Relaxed structures from a DFT study of N on O's site in amorphous In-Ga-Zn oxide (In:Ga:Zn = 2:3:1)

They can include metastable forms and reference structures, such as a clean host or a free molecule. Learned potentials proposed many of the starting structures, and made any amorphous part.

A periodic cell (Ga36In24NO101Zn12, charge -1), relaxed in HSE06:
174
Lattice="13.0351 0 0 0 13.0351 0 0 0 13.0351" pbc="T T T"
Ga 1.682 1.083 0.009
O 0.657 7.888 0.036
Ga 8.561 4.372 0.238
O 3.521 0.92 0.336
Ga 5.498 3.43 0.297
O 11.279 6.894 0.291
O 6.727 4.77 0.518
Ga 3.529 5.65 0.535
Ga 0.064 6.162 0.631
In 6.834 11.68 0.706
O 8.484 0.101 0.919
Ga 4.277 8.881 1.048
O 8.471 10.37 0.965
O 12.492 4.343 1.068
O 11.703 9.684 1.339
In 0.225 11.14 1.27
Ga 12.02 1.275 1.443
O 1.895 5.603 1.389
Zn 9.684 6.702 1.42
O 7.989 7.681 1.383
O 0.772 1.72 1.5
O 9.539 4.819 1.698
In 9.936 11.647 1.836
O 11.771 12.536 1.782
O 5.442 2.597 1.95
Ga 4.368 1.073 1.975
Zn 7.314 1.325 2.027
In 6.365 6.397 2.006
O 5.862 12.961 1.98
In 1.195 3.661 2.133
O 4.488 5.497 2.094
O 2.827 8.788 2.307
O 5.554 8.332 2.392
O 10.989 2.186 2.648
O 12.923 6.894 2.584
In 11.162 4.257 2.85
O 2.864 2.791 3.008
In 1.902 7.104 3.042
In 11.579 8.433 2.976
In 8.252 9.142 2.983
O 1.186 11.342 3.084
Zn 4.395 3.971 3.2
O 9.793 7.42 3.349
O 7.24 10.984 3.264
O 8.108 2.373 3.365
O 10.089 10.17 3.444
O 3.85 0.298 3.556
O 9.424 12.87 3.552
O 7.199 5.571 3.673
Ga 9.707 1.608 3.834
O 0.016 4.107 3.761
Zn 5.47 12.062 3.873
In 2.637 10.118 3.979
Ga 2.737 1.487 4.347
Zn 7.115 3.683 4.357
Zn 5.564 8.807 4.357
O 4.563 10.456 4.447
O 12.442 9.469 4.485
Ga 8.216 11.936 4.506
O 1.008 0.954 4.62
O 2.323 5.691 4.554
Ga 0.562 12.214 4.645
O 10.28 4.657 4.736
In 8.826 6.116 4.742
O 5.24 3.634 4.833
O 7.51 8.692 4.932
O 2.101 8.311 5.027
Ga 0.646 5.103 5.117
Ga 10.993 10.55 5.165
O 11.855 12.181 5.18
O 6.818 12.847 5.275
O 10.285 1.9 5.535
O 5.197 7.354 5.688
O 1.84 11.248 5.688
O 9.147 10.966 5.812
O 12.866 6.536 5.982
O 2.946 2.15 6.068
O 7.999 4.073 6.076
In 3.262 6.841 6.124
In 0.278 8.655 6.119
Zn 0.744 2.076 6.212
Ga 4.303 3.41 6.324
Ga 9.769 3.501 6.31
Ga 7.921 9.688 6.431
Zn 11.134 0.431 6.537
O 0.525 3.979 6.558
O 8.293 6.813 6.678
O 11.581 9.877 6.917
Ga 6.416 6.953 7
Ga 3.073 11.497 7.034
Ga 6.256 12.393 6.95
O 4.475 12.741 6.967
O 3.412 4.846 7.115
O 6.408 10.548 7.056
O 12.702 1.08 7.401
O 10.776 4.573 7.545
Ga 12.104 5.822 7.518
O 5.231 2.582 7.696
O 3.563 9.886 7.805
In 7.099 3.582 7.941
O 5.952 5.426 7.911
Ga 9.4 7.45 7.987
O 0.952 8.595 8.044
O 8.922 9.282 7.978
Zn 10.284 10.874 8.034
O 10.052 12.732 7.99
N 9.025 2.552 8.128
O 11.19 7.357 8.05
In 1.701 4.238 8.246
O 3.399 7.16 8.207
In 3.671 1.25 8.306
O 6.343 8.242 8.355
Ga 5.286 9.761 8.439
O 2.438 12.548 8.407
O 7.118 12.939 8.505
Ga 8.783 0.787 8.661
O 1.83 2.254 8.719
O 0.29 5.602 8.914
Ga 4.298 5.631 8.859
In 12.251 8.993 9.024
Ga 0.249 1.351 9.084
Ga 2.572 8.68 9.088
In 10.448 3.48 9.333
O 8.829 7.006 9.679
Zn 7.68 8.872 9.672
O 3.029 4.557 9.826
O 11.332 10.644 9.795
O 5.591 10.967 9.806
O 12.143 2.459 10.001
O 7.324 3.934 10.001
Ga 2.145 11.901 10.078
O 1.72 10.13 10.177
O 0.599 12.953 10.187
O 4.244 8.968 10.291
Ga 7.048 12.054 10.269
O 3.938 1.715 10.421
O 5.176 6 10.473
Ga 0.563 6.471 10.548
O 8.396 0.63 10.563
In 7.266 5.859 10.649
O 1.97 7.632 10.622
O 12.149 7.688 10.701
O 8.069 10.512 10.703
O 10.906 4.651 10.928
Zn 7.369 2.369 11.083
Ga 3.055 3.227 11.097
Zn 9.916 10.527 11.153
O 3.553 12.131 11.24
In 10.375 6.639 11.261
Ga 4.894 7.595 11.268
O 6.773 7.916 11.311
In 12.399 11.933 11.382
Ga 4.525 10.529 11.475
Ga 4.637 0.633 11.793
O 1.51 2.542 11.905
In 12.467 3.476 11.914
O 0.5 5.311 11.928
Ga 1.635 9.055 11.889
O 6.12 12.473 11.873
O 10.008 8.752 11.999
O 5.87 2.045 12.235
O 8.67 5.893 12.204
O 13.034 10.131 12.232
O 10.533 12.054 12.189
In 9.608 0.897 12.362
O 8.677 2.752 12.509
O 3.877 4.093 12.632
In 7.946 8.862 12.687
O 3.162 9.726 12.719
O 11.504 1.746 12.764
Ga 11.916 8.653 12.784
O 0.854 12.519 12.867
O 4.3 7.236 12.993
O 5.662 9.987 13.019

A periodic cell (Ga36In24O102Zn12), relaxed in r2SCAN:
174
Lattice="13.0351 0 0 0 13.0351 0 0 0 13.0351" pbc="T T T"
Ga 1.7 1.071 0.02
O 0.686 7.889 0.072
Ga 8.573 4.353 0.227
O 3.541 0.922 0.348
Ga 5.503 3.393 0.295
O 11.31 6.879 0.276
O 6.733 4.741 0.487
Ga 3.541 5.621 0.535
Ga 0.09 6.147 0.623
In 6.835 11.681 0.756
O 8.477 0.111 0.968
O 8.482 10.361 0.987
O 12.512 4.322 1.061
Ga 4.303 8.864 1.051
Zn 9.675 6.718 1.327
O 7.965 7.66 1.327
O 11.692 9.704 1.318
In 0.276 11.116 1.272
O 1.906 5.583 1.393
Ga 12.056 1.268 1.488
O 0.813 1.699 1.531
O 9.521 4.837 1.693
In 9.998 11.63 1.813
O 11.836 12.531 1.844
Ga 4.35 1.076 2.016
O 5.472 2.582 1.964
In 6.371 6.375 1.979
O 5.854 12.959 2.026
Zn 7.294 1.333 2.079
O 4.489 5.481 2.112
In 1.229 3.643 2.159
O 2.845 8.785 2.296
O 5.582 8.332 2.413
O 10.996 2.213 2.647
O 12.928 6.849 2.601
In 11.178 4.307 2.805
In 8.254 9.158 2.915
O 2.915 2.751 3.025
In 1.93 7.086 3.04
In 11.619 8.439 2.953
O 1.234 11.348 3.086
Zn 4.433 3.963 3.227
O 9.801 7.47 3.234
O 7.226 10.967 3.305
O 8.13 2.397 3.38
O 10.103 10.18 3.451
O 3.85 0.259 3.596
O 9.461 12.868 3.571
O 7.186 5.571 3.695
Ga 9.725 1.609 3.832
O 0.004 4.063 3.781
Zn 5.473 12.047 3.908
In 2.674 10.105 3.985
Ga 2.743 1.457 4.384
Zn 7.157 3.708 4.386
Zn 5.595 8.771 4.369
O 12.483 9.493 4.465
O 4.602 10.425 4.508
Ga 8.236 11.939 4.513
O 1 0.946 4.627
O 2.34 5.64 4.551
Ga 0.567 12.193 4.643
O 10.261 4.849 4.677
In 8.775 6.355 4.68
O 5.28 3.628 4.863
O 7.612 8.582 4.917
O 2.126 8.276 5.015
Ga 0.643 5.105 5.105
Ga 11.005 10.545 5.151
O 11.856 12.186 5.186
O 6.837 12.852 5.292
O 10.33 1.978 5.536
O 5.234 7.326 5.694
O 1.828 11.203 5.699
O 9.158 10.958 5.829
O 12.846 6.527 5.971
O 2.939 2.131 6.106
Ga 9.886 3.676 6.091
O 8.052 3.894 6.148
In 3.281 6.811 6.126
In 0.302 8.655 6.112
Zn 0.695 2.088 6.18
Ga 4.318 3.375 6.337
Ga 7.946 9.655 6.413
Zn 11.134 0.444 6.508
O 0.476 3.984 6.562
O 8.302 6.708 6.719
O 11.598 9.851 6.91
Ga 6.424 6.906 7.028
O 6.424 10.5 7.04
Ga 3.081 11.455 7.032
Ga 6.263 12.353 6.951
O 4.481 12.706 6.965
O 3.425 4.811 7.127
O 12.677 1.102 7.394
O 10.742 4.517 7.543
Ga 12.112 5.789 7.517
O 5.245 2.535 7.716
O 3.574 9.838 7.791
In 7.094 3.532 7.938
O 5.965 5.376 7.941
Ga 9.421 7.419 7.986
O 0.974 8.527 8.043
O 8.938 9.251 7.971
Zn 10.299 10.839 8.015
O 10.09 12.71 7.971
O 11.209 7.317 8.078
In 1.696 4.201 8.24
O 3.432 7.129 8.216
In 3.65 1.208 8.312
O 9.013 2.384 8.305
O 6.355 8.197 8.37
Ga 5.296 9.716 8.437
O 2.417 12.505 8.398
O 7.115 12.899 8.526
Ga 8.802 0.63 8.751
O 1.811 2.225 8.762
O 0.268 5.548 8.93
Ga 4.294 5.586 8.873
In 12.288 9.001 9.037
Ga 0.225 1.319 9.085
Ga 2.591 8.643 9.088
In 10.442 3.472 9.352
O 8.839 6.991 9.678
Zn 7.699 8.838 9.665
O 3.005 4.546 9.84
O 11.318 10.65 9.798
O 5.584 10.943 9.798
O 7.545 3.897 9.944
O 12.067 2.368 10.026
Ga 2.131 11.868 10.08
O 1.713 10.087 10.165
O 0.584 12.921 10.179
O 4.256 8.932 10.281
Ga 7.028 12.008 10.308
O 3.942 1.7 10.426
O 5.182 5.916 10.498
Ga 0.584 6.443 10.543
O 8.403 0.557 10.613
In 7.281 5.827 10.641
O 2.006 7.589 10.636
O 12.187 7.692 10.719
O 8.063 10.468 10.734
O 10.934 4.65 10.924
Zn 7.394 2.348 11.079
Ga 3.04 3.205 11.099
In 10.388 6.647 11.243
Zn 9.926 10.499 11.162
O 3.549 12.111 11.234
Ga 4.891 7.543 11.257
O 6.765 7.877 11.278
In 12.385 11.949 11.421
Ga 4.531 10.506 11.472
Ga 4.634 0.613 11.797
O 1.495 2.517 11.903
In 12.475 3.448 11.929
O 0.527 5.29 11.931
Ga 1.652 9.03 11.892
O 6.101 12.433 11.902
O 10.006 8.734 12.005
O 5.902 2.025 12.213
O 8.69 5.874 12.197
O 0.018 10.121 12.221
O 10.518 11.995 12.278
In 9.627 0.877 12.417
O 8.738 2.754 12.453
O 3.872 4.05 12.644
In 7.893 8.895 12.655
O 3.188 9.709 12.713
O 11.548 1.691 12.786
Ga 11.931 8.648 12.77
O 0.888 12.501 12.861
O 4.333 7.207 13.005
O 5.704 9.948 13.019
